Relaxed structures from a DFT study of these cases:
- an O vacancy with added N near the interface of amorphous Al2O3 on amorphous InGa3Zn2O8
- an O vacancy near the interface of amorphous Al2O3 on amorphous InGa3Zn2O8

They can include metastable forms and reference structures, such as a clean host or a free molecule. Learned potentials proposed many of the starting structures, and made any amorphous part.

A periodic cell (Al52Ga30In10NO157Zn20, charge +2, net moment 1 μB), relaxed in HSE06:
270
Lattice="11 0 0 0 11 0 0 0 25.3497" pbc="T T T"
O 7.896 9.402 0.24
O 0.351 9.942 0.276
Ga 8.415 4.066 0.35
In 2.561 3.898 0.451
O 5.584 7.156 0.571
Zn 7.625 0.343 0.684
Zn 3.674 0.691 0.722
Ga 9.643 9.12 0.914
Ga 5.561 5.213 0.989
Ga 3.507 7.331 1
O 5.842 3.185 1.186
O 3.716 5.454 1.151
O 9.063 5.565 1.187
O 1.599 7.77 1.199
In 0.089 6.248 1.292
O 9.022 2.895 1.611
O 3.051 2.299 1.685
Zn 10.964 2.918 1.731
O 3.349 10.098 1.723
O 0.406 1.044 1.788
Zn 1.492 9.721 1.918
O 6.314 0.364 2.144
O 9.04 10.59 2.115
O 0.862 4.497 2.312
O 9.928 7.854 2.321
Ga 6.069 2.095 2.617
O 6.03 5.532 2.786
Zn 8.385 6.456 2.823
O 4.008 7.809 2.752
O 7.269 8.027 2.986
Ga 10.32 0.404 3.171
Zn 8.73 3.642 3.356
Ga 5.673 7.301 3.377
Ga 3.906 9.873 3.446
In 7.327 10.026 3.425
Ga 2.87 2.022 3.467
O 0.42 9.872 3.602
O 0.961 6.74 3.822
O 7.308 2.428 3.928
O 4.688 2.549 3.855
Zn 4.809 4.587 3.915
Ga 10.751 8.119 3.966
O 2.916 0.35 4.113
Ga 1.316 4.829 4.077
O 10.009 1.888 4.274
O 8.7 5.248 4.323
Zn 2.814 7.151 4.258
O 5.478 9.739 4.366
O 1.805 2.974 4.564
O 3.138 5.249 4.658
O 8.666 10.682 4.91
O 3.009 8.913 4.983
Zn 1.67 10.347 5.135
Ga 8.305 1.508 5.222
O 5.233 7.217 5.175
Ga 5.474 2.446 5.577
O 5.9 4.249 5.619
O 10.013 8.011 5.604
O 0.53 4.708 5.791
Zn 10.661 2.951 5.894
Ga 4.658 8.842 5.96
O 6.642 1.145 6.111
In 7.775 5 6.222
Zn 4.768 5.86 6.407
O 8.731 2.857 6.496
In 2.421 3.841 6.529
Zn 10.727 6.329 6.577
O 4.031 2.428 6.731
In 9.08 9.55 6.676
O 0.59 10.29 6.673
O 4.525 10.439 6.962
O 7.056 9.156 7.187
O 0.925 2.479 7.436
O 1.315 7.067 7.43
Ga 6.294 10.807 7.378
O 9.177 5.716 7.472
O 6.284 5.994 7.644
O 3.6 5.074 7.723
O 4.204 8.033 7.738
Zn 1.458 0.605 7.761
Ga 0.841 8.75 7.763
O 8.812 0.236 8.058
Ga 4.412 1.898 8.443
O 10.087 8.828 8.43
In 7.997 2.201 8.462
Ga 3.832 9.769 8.623
O 6.094 1.151 8.691
Zn 2.84 6.696 8.671
In 6.141 7.809 8.757
O 3.11 0.722 8.871
Ga 5.406 4.813 8.922
O 2.022 9.495 8.907
O 7.08 3.972 9.055
Ga 0.324 2.733 9.207
Zn 8.735 5.105 9.232
O 9.599 3.193 9.508
O 4.449 3.282 9.638
O 5.439 9.682 9.599
O 0.222 0.862 9.668
O 1.561 3.944 9.825
Ga 9.561 10.925 9.757
O 4.8 6.291 9.918
Ga 9.457 7.884 9.865
O 7.735 7.309 9.954
Zn 1.887 0.04 10.345
O 9.998 6.219 10.374
Zn 6.257 0.209 10.549
O 8.182 0.976 10.549
O 2.006 6.919 10.58
Ga 3.035 3.335 10.8
O 9.773 9.45 10.935
In 0.688 5.4 11.162
O 2.896 9.796 11.354
O 2.406 1.755 11.539
In 9.082 2.572 11.633
Ga 4.41 6.34 11.712
Zn 7.817 6.3 11.732
Ga 2.1 8.266 11.852
O 10.908 3.543 11.971
O 3.503 4.664 12.001
O 5.292 0.974 12.055
O 8.181 4.434 12.151
O 6.032 6.86 12.401
Zn 3.639 0.133 12.522
O 10.271 1.097 12.814
Ga 1.054 1.535 12.823
Ga 9.797 9.062 12.769
O 3.435 7.451 12.88
O 8.432 7.836 12.937
O 0.564 8.284 13.008
O 0.591 5.611 13.303
Ga 6.176 1.788 13.402
O 1.937 0.057 13.536
Ga 6.676 8.21 13.537
O 8.011 2.09 13.613
O 5.959 3.606 13.651
Al 10.971 4.036 13.682
Zn 4.098 4.096 13.702
Al 7.777 4.07 13.827
O 6.533 10.003 13.797
O 1.19 2.837 14.082
Al 0.625 7.015 14.304
O 9.652 10.015 14.336
Ga 9.41 0.948 14.54
O 9.492 4.023 14.649
Al 3.706 7.468 14.649
O 7.48 5.595 14.77
O 4.145 5.683 14.946
O 5.642 7.596 15.042
O 5.512 1.29 15.103
O 3.295 9.218 15.112
Al 1.937 10.425 15.151
O 2.069 6.797 15.266
O 10.219 7.231 15.336
Al 6.488 10.774 15.347
O 3.263 3.381 15.421
Al 5.832 5.793 15.538
Al 1.409 2.496 15.831
Al 2.559 5.094 15.812
Al 9.855 8.971 15.774
O 8.088 0.364 15.892
O 10.486 1.907 15.924
Al 8.613 6.499 15.875
O 2.21 0.917 16.042
Al 4.78 2.665 16.06
O 0.882 4.281 16.15
O 0.566 9.639 16.061
O 8.213 8.252 16.179
Al 9.771 3.551 16.415
O 5.774 4.101 16.361
O 5.76 9.747 16.563
Al 4.082 9.325 16.697
O 8.085 2.922 17.01
Al 6.547 8.132 16.962
O 8.955 5.175 17.097
O 6.717 6.309 17.064
O 4.277 7.709 17.288
Al 8.077 1.234 17.429
Al 7.181 4.47 17.372
O 4.338 1.916 17.557
O 2.747 5.285 17.561
O 2.929 10.178 17.623
O 1.619 2.516 17.797
Al 1.135 9.624 17.777
Al 2.737 1.001 17.863
Al 1.27 4.344 18.135
Al 2.913 6.953 18.064
O 6.617 0.633 18.226
O 10.411 3.502 18.216
O 1.502 7.976 18.214
O 10.31 9.13 18.362
O 9.462 0.876 18.482
Al 0.033 1.832 18.548
O 0.29 5.813 18.55
O 0.968 0.197 18.629
O 7.035 8.7 18.618
Al 9.714 5.125 18.862
Al 5.231 1.578 19.042
Al 10.879 7.499 19.006
N 6.669 4.237 19.242
O 9.059 6.808 19.193
Al 6.557 10.274 19.41
Al 9.621 10.38 19.43
O 3.525 0.944 19.61
O 6.199 3.045 19.636
O 3.424 6.754 19.741
Al 7.612 7.541 19.843
O 1.9 4.233 20.017
O 5.026 9.457 19.991
O 6.022 6.699 20.157
O 0.545 1.886 20.271
O 8.094 10.367 20.311
Al 4.673 7.797 20.43
Al 1.098 0.155 20.497
O 5.872 0.765 20.534
O 9.829 4.743 20.607
O 2.246 9.744 20.612
O 0.293 7.513 20.731
Al 3.855 10.579 20.709
Al 6.082 5.097 20.825
Al 2.933 5.432 20.775
O 10.55 10.377 20.908
Al 1.373 3.038 21.23
O 4.427 4.58 21.322
Al 0.129 5.842 21.524
O 7.625 8.088 21.486
Al 1.824 8.167 21.588
Al 6.851 1.551 21.775
O 1.885 6.211 21.941
O 3.715 8.133 21.891
Al 8.039 9.666 21.959
O 8.443 2.383 22.054
Al 9.024 4.283 22.119
O 7.334 4.952 22.086
O 1.214 0.466 22.276
O 2.788 2.539 22.261
O 0.404 3.968 22.368
O 4.045 10.994 22.472
Al 4.268 3.416 22.679
Al 10.866 10.306 22.731
O 7.037 10.98 22.723
O 5.79 2.532 22.8
O 9.873 6.023 22.787
O 9.394 9.268 23.01
Al 2.645 0.919 23.082
O 1.031 8.892 23.073
O 5.204 6.314 23.214
Al 6.788 5.824 23.543
Al 4.337 7.773 23.485
Al 5.452 10.736 23.55
Al 9.392 7.541 23.553
Al 8.968 1.912 23.703
O 10.225 0.703 23.97
O 9.398 3.707 24.011
O 5.541 9.039 23.994
Al 0.19 4.053 24.093
O 7.763 7.146 24.147
O 4.178 3.492 24.427
O 3.023 7.943 24.619
O 2.241 0.621 24.721
O 7.624 1.902 24.832
Al 5.828 2.576 24.766
Al 1.202 8.402 24.807
O 5.21 0.851 24.869
O 6.796 4.634 24.884
O 1.055 5.249 24.994
O 10.438 7.717 24.991
O 0.687 2.697 25.12
Al 6.711 8.223 25.095
Al 0.565 0.825 25.312

A periodic cell (Al52Ga30In10NO157Zn20, charge +1), relaxed in HSE06:
270
Lattice="11 0 0 0 11 0 0 0 25.3497" pbc="T T T"
O 7.875 9.375 0.219
Ga 8.342 3.96 0.292
O 0.285 9.915 0.286
In 2.531 3.897 0.429
Zn 7.538 0.312 0.655
Zn 3.61 0.684 0.708
O 5.583 7.202 0.653
Ga 5.535 5.255 0.95
Ga 9.587 9.097 0.943
Ga 3.419 7.337 1.035
O 3.682 5.469 1.133
O 8.959 5.511 1.134
O 5.811 3.197 1.192
O 1.506 7.734 1.216
In 10.99 6.201 1.282
O 8.998 2.867 1.615
O 2.992 2.307 1.687
Zn 10.945 2.88 1.718
O 3.292 10.108 1.748
O 0.363 0.995 1.776
Zn 1.44 9.724 1.915
O 8.989 10.555 2.129
O 6.291 0.362 2.166
O 9.869 7.804 2.334
O 0.763 4.487 2.355
Ga 6.05 2.099 2.61
O 5.993 5.537 2.774
Zn 8.3 6.414 2.781
O 3.941 7.815 2.775
O 7.241 8.018 3.048
Ga 10.277 0.383 3.161
Zn 8.708 3.645 3.327
Ga 5.622 7.305 3.35
In 7.288 10.021 3.446
Ga 2.837 2.026 3.469
Ga 3.857 9.881 3.464
O 0.371 9.846 3.605
O 7.279 2.436 3.938
O 4.662 2.547 3.853
Zn 4.782 4.582 3.895
O 0.947 6.737 3.884
Ga 10.709 8.088 3.966
O 2.872 0.36 4.133
Ga 1.277 4.83 4.092
O 9.997 1.865 4.274
O 8.685 5.243 4.306
Zn 2.794 7.149 4.317
O 5.433 9.758 4.382
O 1.773 2.967 4.58
O 3.116 5.228 4.664
O 8.639 10.681 4.919
O 2.968 8.927 5.018
Zn 1.61 10.348 5.125
Ga 8.299 1.514 5.216
O 5.166 7.229 5.161
Ga 5.481 2.456 5.561
O 5.901 4.262 5.605
O 10.001 8.01 5.621
O 0.524 4.703 5.822
Zn 10.682 2.926 5.881
Ga 4.625 8.855 5.971
O 6.642 1.158 6.122
In 7.789 4.995 6.213
Zn 4.787 5.853 6.394
O 8.742 2.861 6.488
In 2.43 3.846 6.527
Zn 10.734 6.336 6.586
O 4.048 2.441 6.733
In 9.089 9.562 6.678
O 0.569 10.301 6.686
O 4.529 10.449 6.983
O 7.069 9.168 7.207
O 0.946 2.471 7.439
O 1.323 7.077 7.442
Ga 6.299 10.815 7.382
O 9.178 5.723 7.471
O 6.293 6.012 7.634
O 3.618 5.082 7.72
Zn 1.481 0.599 7.772
O 4.207 8.051 7.764
Ga 0.847 8.761 7.768
O 8.836 0.252 8.053
Ga 4.434 1.912 8.443
O 10.095 8.84 8.435
In 8.019 2.21 8.456
O 6.113 1.158 8.701
Zn 2.864 6.704 8.664
Ga 3.846 9.785 8.653
In 6.156 7.818 8.764
O 3.134 0.74 8.887
Ga 5.423 4.823 8.912
O 2.023 9.53 8.902
O 7.096 3.981 9.025
Ga 0.351 2.745 9.208
Zn 8.748 5.118 9.234
O 9.623 3.205 9.499
O 4.477 3.293 9.643
O 5.459 9.692 9.621
O 0.242 0.877 9.679
Ga 9.586 10.934 9.746
O 1.606 3.949 9.814
O 4.83 6.29 9.924
O 7.759 7.299 9.946
Ga 9.474 7.894 9.871
Zn 1.908 0.069 10.363
O 10.036 6.232 10.356
O 8.212 0.983 10.547
Zn 6.281 0.232 10.563
O 2.06 6.928 10.576
Ga 3.069 3.343 10.813
O 9.804 9.467 10.928
In 0.724 5.413 11.136
O 2.934 9.812 11.346
O 2.441 1.761 11.55
In 9.129 2.572 11.629
Ga 4.438 6.343 11.72
Zn 7.833 6.308 11.743
Ga 2.149 8.277 11.848
O 10.965 3.545 11.939
O 3.547 4.661 12.025
O 5.315 1.004 12.07
O 8.198 4.429 12.102
O 6.057 6.911 12.373
Zn 3.678 0.136 12.532
O 10.322 1.14 12.832
Ga 9.84 9.086 12.759
Ga 1.109 1.547 12.856
O 3.469 7.459 12.893
O 8.456 7.881 12.902
O 0.607 8.301 12.978
O 0.625 5.621 13.267
Ga 6.186 1.819 13.429
Ga 6.708 8.259 13.513
O 1.986 0.062 13.559
O 8.027 2.09 13.59
Al 0.033 4.035 13.647
O 5.987 3.639 13.674
Zn 4.107 4.1 13.751
Al 7.826 4.073 13.792
O 6.556 10.052 13.799
O 1.286 2.88 14.085
Al 0.676 7.023 14.266
O 9.704 10.057 14.313
Ga 9.444 0.988 14.557
O 9.544 3.973 14.572
O 7.534 5.627 14.662
Al 3.753 7.476 14.671
O 4.202 5.7 14.981
O 5.702 7.625 15.014
O 5.549 1.34 15.148
O 3.34 9.225 15.131
O 2.106 6.792 15.241
Al 2.002 10.452 15.186
O 10.259 7.276 15.255
Al 6.524 10.819 15.356
O 3.326 3.42 15.504
Al 5.915 5.782 15.499
Al 9.909 8.993 15.726
Al 8.653 6.529 15.81
O 8.12 0.397 15.909
O 10.558 1.922 15.905
Al 1.468 2.524 15.857
Al 2.593 5.128 15.87
O 2.286 0.953 16.055
O 8.274 8.309 16.128
O 0.603 9.666 16.076
Al 4.858 2.716 16.163
O 0.913 4.297 16.177
Al 9.834 3.579 16.377
O 5.877 4.147 16.442
O 5.801 9.782 16.562
Al 4.133 9.328 16.721
O 9.086 5.193 16.917
O 6.854 6.358 16.939
Al 6.586 8.142 16.86
O 8.157 2.93 17.006
O 4.361 7.681 17.224
Al 7.371 4.562 17.376
Al 8.088 1.252 17.472
O 2.721 5.332 17.627
O 2.967 10.201 17.606
O 4.402 1.973 17.662
O 1.649 2.525 17.821
Al 1.209 9.627 17.774
Al 2.792 1.036 17.901
O 10.444 3.453 18.223
Al 1.229 4.372 18.179
Al 3.088 6.96 18.152
O 1.65 7.964 18.151
O 6.646 0.671 18.32
O 10.364 8.98 18.409
O 9.494 0.798 18.465
O 0.984 0.17 18.63
Al 0.06 1.785 18.552
O 0.085 5.807 18.566
O 7.004 8.602 18.555
Al 9.601 4.875 19.006
Al 0.186 7.477 19
Al 5.233 1.605 19.208
N 7.674 4.78 19.233
O 8.339 6.189 19.327
Al 6.482 10.171 19.377
Al 9.61 10.279 19.406
O 3.481 0.936 19.649
Al 7.191 7.396 19.814
O 4.876 9.321 19.792
O 3.351 6.846 19.871
O 1.867 4.308 20.046
O 5.785 6.386 20.084
O 6.077 2.882 20.181
O 8.074 10.199 20.243
O 0.568 1.875 20.279
Al 1.1 0.135 20.516
Al 6.195 4.67 20.54
O 5.754 0.461 20.579
Al 4.755 7.752 20.629
O 2.224 9.72 20.628
O 9.991 4.657 20.734
O 0.302 7.434 20.73
Al 3.897 10.524 20.69
Al 2.963 5.452 20.862
O 10.541 10.348 20.862
Al 1.397 3.041 21.225
O 6.822 8.254 21.34
O 4.399 4.557 21.38
Al 6.689 1.714 21.561
Al 0.193 5.764 21.629
Al 1.839 8.151 21.618
Al 7.78 9.624 21.903
O 8.354 2.388 21.982
O 7.258 4.931 22.044
O 1.917 6.259 22.034
O 3.709 8.216 21.98
Al 8.919 4.25 22.096
O 2.78 2.439 22.23
O 1.127 0.4 22.308
O 0.605 3.997 22.454
O 4.003 10.949 22.495
O 7.046 0.058 22.72
Al 4.218 3.369 22.669
Al 10.74 10.228 22.663
O 9.858 5.991 22.816
O 9.225 9.097 22.787
O 5.714 2.452 22.865
Al 2.585 0.846 23.068
O 0.916 8.838 23.077
O 5.072 6.355 23.395
Al 6.658 5.79 23.463
Al 5.451 10.81 23.532
Al 8.822 1.804 23.6
Al 9.345 7.479 23.575
Al 4.289 7.86 23.572
O 10.092 0.594 23.928
O 9.355 3.629 23.935
O 7.669 7.127 24.041
O 5.524 9.105 24.031
Al 0.13 3.987 24.103
O 4.105 3.464 24.43
O 2.181 0.582 24.722
O 2.962 8.037 24.687
Al 5.767 2.577 24.77
O 6.724 4.616 24.842
Al 1.128 8.403 24.822
O 5.197 0.84 24.929
O 7.591 1.936 24.864
O 0.97 5.188 25.04
O 10.354 7.713 25.009
O 0.604 2.63 25.121
Al 6.676 8.207 25.063
Al 0.485 0.778 25.273

A periodic cell (Al52Ga30In10NO157Zn20, charge +1), relaxed in HSE06:
270
Lattice="11 0 0 0 11 0 0 0 25.3497" pbc="T T T"
Ga 8.358 3.91 0.228
O 7.868 9.37 0.236
O 0.271 9.89 0.285
In 2.52 3.889 0.424
Zn 7.561 0.322 0.721
Zn 3.592 0.679 0.693
O 5.59 7.172 0.695
Ga 9.577 9.077 0.943
Ga 5.532 5.23 0.966
Ga 3.403 7.312 1.028
O 5.775 3.186 1.205
O 3.673 5.449 1.154
O 8.927 5.463 1.157
O 1.486 7.705 1.217
In 10.955 6.171 1.269
O 8.973 2.831 1.603
O 2.966 2.3 1.686
Zn 10.923 2.858 1.694
O 0.35 0.972 1.759
O 3.28 10.114 1.754
Zn 1.435 9.704 1.9
O 8.977 10.54 2.148
O 6.276 0.353 2.189
O 9.855 7.787 2.339
O 0.719 4.468 2.369
Ga 6.035 2.094 2.618
O 5.987 5.516 2.794
Zn 8.281 6.416 2.767
O 3.922 7.812 2.771
O 7.225 8.011 3.069
Ga 10.282 0.373 3.151
Zn 8.667 3.683 3.264
Ga 5.604 7.289 3.329
Ga 2.819 2.02 3.467
Ga 3.848 9.882 3.464
In 7.276 10.01 3.468
O 0.367 9.831 3.599
O 7.275 2.448 3.936
O 4.647 2.541 3.862
Zn 4.762 4.573 3.9
O 0.942 6.727 3.906
Ga 10.704 8.075 3.962
O 2.866 0.359 4.144
Ga 1.256 4.822 4.092
O 10.009 1.831 4.286
O 8.691 5.246 4.297
Zn 2.792 7.14 4.316
O 5.416 9.768 4.398
O 1.758 2.958 4.588
O 3.102 5.214 4.676
O 8.615 10.677 4.941
O 2.955 8.92 5.024
Zn 1.595 10.336 5.111
Ga 8.306 1.525 5.201
O 5.147 7.227 5.152
Ga 5.479 2.458 5.561
O 5.904 4.261 5.613
O 10.025 8.024 5.633
O 0.525 4.7 5.835
Zn 10.707 2.908 5.856
Ga 4.611 8.853 5.965
O 6.65 1.172 6.127
In 7.808 4.989 6.191
Zn 4.811 5.852 6.395
O 8.753 2.869 6.482
In 2.441 3.862 6.52
Zn 10.749 6.344 6.582
O 4.047 2.439 6.739
In 9.102 9.571 6.684
O 0.603 10.311 6.706
O 4.533 10.444 6.994
O 7.087 9.176 7.226
O 0.961 2.473 7.441
Ga 6.305 10.819 7.366
O 9.178 5.747 7.457
O 1.326 7.076 7.474
O 6.315 6.008 7.638
Zn 1.535 0.621 7.74
O 3.639 5.083 7.727
O 4.224 8.048 7.767
Ga 0.87 8.771 7.777
O 8.857 0.265 8.06
Ga 4.447 1.913 8.445
In 8.029 2.214 8.44
O 10.116 8.864 8.444
O 6.124 1.152 8.7
Zn 2.893 6.71 8.655
Ga 3.867 9.777 8.667
In 6.177 7.818 8.757
O 3.147 0.738 8.893
Ga 5.446 4.824 8.915
O 2.05 9.504 8.937
O 7.119 3.979 9.054
Ga 0.367 2.737 9.205
Zn 8.779 5.113 9.207
O 9.64 3.207 9.495
O 4.499 3.291 9.649
O 5.472 9.68 9.642
O 0.253 0.882 9.708
O 1.627 3.944 9.809
Ga 9.598 10.943 9.751
O 4.871 6.29 9.934
Ga 9.498 7.897 9.86
O 7.783 7.31 9.95
O 10.079 6.237 10.327
Zn 1.914 0.056 10.356
Zn 6.294 0.231 10.558
O 8.221 0.989 10.56
O 2.157 6.918 10.607
Ga 3.091 3.344 10.814
O 9.801 9.467 10.933
In 0.766 5.42 11.103
O 2.977 9.838 11.359
O 2.455 1.771 11.556
In 9.133 2.591 11.616
Zn 7.827 6.306 11.701
Ga 4.425 6.358 11.717
O 10.982 3.541 11.928
Ga 2.213 8.297 11.855
O 3.553 4.668 12.029
O 5.324 1.041 12.053
O 8.226 4.458 12.124
O 6.064 6.909 12.372
Zn 3.674 0.191 12.534
O 10.313 1.158 12.84
Ga 1.102 1.574 12.845
Ga 9.86 9.074 12.752
O 3.493 7.463 12.947
O 8.497 7.837 12.927
O 0.646 8.317 12.946
O 0.669 5.625 13.226
Ga 6.185 1.905 13.377
Ga 6.734 8.255 13.467
O 1.972 0.09 13.557
O 8.029 2.14 13.606
Al 0.055 4.053 13.623
O 5.993 3.709 13.658
O 6.589 10.044 13.741
Al 7.835 4.097 13.804
Zn 4.106 4.155 13.766
O 1.299 2.901 14.087
Al 0.76 7.033 14.2
O 9.73 10.04 14.311
Ga 9.456 0.981 14.551
O 9.575 4.053 14.574
O 7.521 5.622 14.753
Al 3.758 7.495 14.753
O 4.23 5.722 15.03
O 5.793 7.628 15.035
O 5.542 1.389 15.089
O 3.343 9.264 15.107
O 2.117 6.784 15.246
O 10.363 7.272 15.209
Al 2.005 10.479 15.182
Al 6.509 10.878 15.26
O 3.331 3.45 15.519
Al 5.912 5.788 15.583
Al 8.83 6.468 15.664
Al 9.971 8.977 15.717
O 8.113 0.372 15.874
O 10.572 1.923 15.879
Al 1.483 2.533 15.859
Al 2.594 5.145 15.908
O 2.308 0.972 16.055
O 8.345 8.203 16.073
O 0.624 9.677 16.085
Al 4.851 2.716 16.16
O 0.907 4.296 16.201
Al 9.889 3.579 16.374
O 5.771 9.838 16.444
O 5.911 4.13 16.456
Al 6.628 8.257 16.635
Al 4.118 9.367 16.712
O 9.05 5.183 16.874
O 8.201 2.857 16.977
O 6.684 6.407 17.134
O 4.24 7.68 17.082
Al 7.434 4.425 17.353
Al 8.092 1.181 17.466
O 2.954 10.211 17.608
O 4.421 1.954 17.651
O 2.725 5.35 17.657
O 1.652 2.527 17.835
Al 1.209 9.625 17.797
Al 2.797 1.037 17.92
O 10.428 3.43 18.229
Al 1.258 4.367 18.22
Al 3.093 6.99 18.194
O 1.635 7.959 18.172
O 6.651 0.612 18.317
O 6.919 8.602 18.39
O 10.356 8.96 18.381
O 9.485 0.745 18.478
O 0.988 0.179 18.637
Al 0.051 1.767 18.573
O 0.078 5.777 18.573
Al 6.929 6.926 18.842
Al 0.169 7.457 19.004
Al 9.631 4.83 19.077
Al 5.252 1.561 19.201
N 7.672 4.766 19.204
O 8.404 6.16 19.294
Al 6.472 10.098 19.404
Al 9.572 10.206 19.419
O 3.533 0.915 19.648
O 4.837 9.347 19.714
O 3.444 6.879 19.889
O 6.06 2.926 20.116
O 1.889 4.32 20.057
O 5.845 6.422 20.08
O 8.05 10.01 20.24
O 0.569 1.883 20.291
Al 1.06 0.136 20.537
O 5.852 0.48 20.613
Al 6.201 4.707 20.577
O 2.18 9.725 20.606
O 0.31 7.419 20.723
Al 3.855 10.472 20.692
O 9.98 4.6 20.782
Al 4.948 7.859 20.764
Al 2.998 5.497 20.859
O 10.507 10.348 20.859
Al 1.397 3.058 21.24
O 4.418 4.574 21.389
Al 6.658 1.839 21.483
Al 1.843 8.142 21.613
O 6.366 8.521 21.65
Al 0.198 5.761 21.655
Al 7.696 9.545 21.924
O 8.322 2.355 21.992
O 1.93 6.265 22.031
O 3.671 8.274 21.98
O 7.246 4.909 22.068
O 2.777 2.422 22.219
Al 8.916 4.223 22.185
O 1.11 0.373 22.321
O 0.634 4.015 22.476
O 4.022 10.954 22.479
Al 4.198 3.372 22.667
Al 10.709 10.172 22.657
O 5.702 2.462 22.842
O 9.856 6.024 22.789
O 9.184 9.039 22.751
O 7.194 0.083 22.862
Al 2.581 0.825 23.062
O 0.892 8.809 23.072
O 5.055 6.396 23.397
Al 8.515 1.352 23.471
Al 6.628 5.787 23.48
Al 5.467 10.814 23.54
Al 9.316 7.46 23.58
Al 4.286 7.917 23.564
O 10.019 0.477 23.896
O 9.332 3.76 23.946
Al 0.094 3.954 24.108
O 7.646 7.113 24.071
O 5.461 9.157 24.174
O 4.088 3.474 24.42
O 2.159 0.559 24.713
O 2.945 8.018 24.687
Al 5.755 2.6 24.773
O 6.681 4.581 24.837
Al 1.113 8.374 24.818
O 5.162 0.875 24.905
O 7.575 1.915 24.868
O 10.333 7.691 25.014
O 0.559 2.584 25.102
O 0.955 5.147 25.053
Al 6.653 8.204 25.094
Al 0.449 0.748 25.244
